Relaxed structures: P42/mnm GeO2(110) on I-42d CuInS2(101)

2 cells of GeO2(110) on 1 of CuInS2(101), with [001] along [010]; the film is strained by −0.4% and −4.4% in the plane and +1.8% along its normal. The learned potential PET-MAD placed the film on the substrate, for up to three pairs of terminations. DFT then relaxed up to 6 Å on each side of the interface, with the rest of the substrate held and the rest of the film rigid, and the same atoms of each slab alone.

The interface (10 Cu, 24 Ge, 10 In, 48 O and 20 S atoms), relaxed in r2SCAN+rVV10:
112
Lattice="5.4971 0 0 2.7485 6.1944 0 0 0 57.6" pbc="T T F"
S 1.465 2.058 7.132
Cu 5.491 0.662 7.769
Cu 5.807 3.42 8.42
S 6.739 5.568 8.599
In 2.645 1.441 9.18
S 4.224 3.237 9.963
In 2.75 5.154 10.548
S 1.394 0.859 11.287
Cu 5.51 2.629 11.77
S 6.712 4.486 12.382
Cu 2.748 0.145 12.997
S 4.123 1.927 13.47
In 2.748 3.852 14.229
S 4.282 5.705 14.845
In 5.497 1.364 15.461
S 6.871 3.289 16.219
Cu 5.497 5.071 16.692
S 3.963 0.73 17.308
Cu 2.748 2.584 17.924
S 4.123 4.367 18.396
In 5.497 0.097 19.155
S 1.534 1.95 19.771
In 5.497 3.803 20.387
S 6.871 5.728 21.146
Cu 2.748 1.316 21.619
S 3.963 3.17 22.234
Cu 2.748 5.023 22.85
S 1.374 0.611 23.323
In 5.497 2.536 24.082
S 7.031 4.389 24.697
In 2.748 0.048 25.313
S 4.114 1.983 26.058
Cu 2.68 3.713 26.59
S 3.951 5.569 27.128
Cu 5.522 1.256 27.708
S 1.389 2.995 28.365
In 5.59 5.023 28.909
S 4.29 0.65 29.523
In 2.848 2.422 30.364
S 3.864 4.75 30.74
O 1.589 1.877 32.096
O 4.212 1.969 32.19
Ge 4.256 4.929 32.985
O 5.649 6.129 33.222
O 2.866 6.155 33.233
Ge 5.646 1.876 33.272
O 5.685 3.788 33.278
Ge 2.894 1.858 33.426
O 2.857 3.797 33.396
Ge 7.011 4.994 33.647
O 4.288 1.823 34.635
O 1.488 1.851 34.6
O 4.265 4.991 35.356
O 7.003 5.012 35.402
O 2.886 0.682 36.587
O 5.632 0.675 36.603
Ge 1.507 1.874 36.582
Ge 4.263 1.887 36.566
O 2.876 3.088 36.556
O 5.642 3.091 36.572
Ge 2.919 4.982 36.598
Ge 5.601 4.984 36.605
O 4.259 4.981 37.824
O 7.008 4.981 37.824
O 1.511 1.879 38.525
O 4.259 1.879 38.525
Ge 2.885 1.882 39.759
Ge 5.634 1.882 39.759
O 2.886 3.774 39.755
O 5.634 3.774 39.755
Ge 4.26 4.979 39.759
Ge 7.008 4.979 39.759
O 2.885 6.183 39.76
O 5.633 6.183 39.76
O 1.511 1.883 40.992
O 4.259 1.883 40.992
O 4.259 4.976 41.692
O 7.008 4.976 41.692
O 2.886 0.677 42.922
O 5.634 0.677 42.922
Ge 1.511 1.882 42.926
Ge 4.26 1.882 42.926
O 2.885 3.086 42.927
O 5.633 3.086 42.927
Ge 2.885 4.979 42.926
Ge 5.634 4.979 42.926
O 4.259 4.981 44.159
O 7.008 4.981 44.159
O 1.511 1.879 44.86
O 4.259 1.879 44.86
Ge 2.885 1.88 46.038
Ge 5.633 1.88 46.038
O 0.136 0.002 46.103
O 2.885 0.002 46.103
O 2.885 3.757 46.091
O 5.634 3.757 46.091
Ge 4.259 4.976 46.165
Ge 7.008 4.976 46.165
O 1.511 1.884 47.296
O 4.259 1.884 47.296
O 4.26 4.964 48.057
O 7.008 4.964 48.057
Ge 1.511 1.874 49.098
Ge 4.259 1.874 49.098
O 2.886 0.72 49.396
O 5.634 0.72 49.396
O 2.885 3.023 49.42
O 5.633 3.023 49.42
Ge 2.885 4.97 49.426
Ge 5.633 4.97 49.426
O 4.258 4.98 50.538
O 7.007 4.98 50.538

The strained slab of P42/mnm GeO2(110) alone (24 Ge and 48 O atoms), relaxed in r2SCAN+rVV10:
72
Lattice="5.4971 0 0 2.7485 6.1944 0 0 0 32" pbc="T T F"
O 1.516 1.861 6.798
O 4.264 1.861 6.799
Ge 2.89 1.861 7.904
Ge 5.638 1.861 7.903
O 2.89 3.803 7.946
O 5.638 3.803 7.946
O 2.89 6.114 7.948
O 5.638 6.114 7.948
Ge 4.264 4.958 8.241
Ge 7.013 4.958 8.241
O 1.515 1.862 9.284
O 4.264 1.862 9.284
O 4.264 4.957 10.045
O 7.013 4.957 10.045
O 2.89 0.641 11.244
O 5.638 0.64 11.244
Ge 1.515 1.86 11.167
Ge 4.264 1.861 11.167
O 2.89 3.08 11.248
O 5.638 3.081 11.247
Ge 2.89 4.957 11.302
Ge 5.638 4.958 11.302
O 4.264 4.959 12.482
O 7.013 4.959 12.482
O 1.515 1.857 13.183
O 4.264 1.857 13.183
Ge 2.89 1.86 14.416
Ge 5.638 1.86 14.416
O 2.89 3.752 14.412
O 5.639 3.752 14.412
Ge 4.264 4.957 14.416
Ge 7.013 4.957 14.416
O 2.89 6.162 14.418
O 5.638 6.162 14.418
O 1.516 1.862 15.649
O 4.264 1.862 15.649
O 4.264 4.955 16.35
O 7.012 4.955 16.35
O 2.89 0.655 17.58
O 5.639 0.655 17.58
Ge 1.516 1.86 17.584
Ge 4.264 1.86 17.584
O 2.889 3.064 17.585
O 5.638 3.064 17.585
Ge 2.89 4.957 17.584
Ge 5.638 4.957 17.584
O 4.264 4.959 18.817
O 7.013 4.959 18.817
O 1.515 1.857 19.517
O 4.264 1.857 19.517
Ge 2.89 1.858 20.696
Ge 5.638 1.858 20.696
O 2.89 3.735 20.749
O 5.638 3.735 20.749
Ge 4.264 4.954 20.823
Ge 7.012 4.954 20.823
O 2.89 6.175 20.761
O 5.638 6.175 20.761
O 1.515 1.863 21.954
O 4.264 1.863 21.954
O 4.264 4.942 22.715
O 7.013 4.942 22.715
Ge 1.516 1.852 23.756
Ge 4.264 1.852 23.756
O 2.89 0.698 24.053
O 5.639 0.698 24.053
O 2.889 3.002 24.078
O 5.638 3.002 24.078
Ge 2.889 4.949 24.084
Ge 5.638 4.949 24.084
O 4.263 4.958 25.195
O 7.011 4.958 25.195
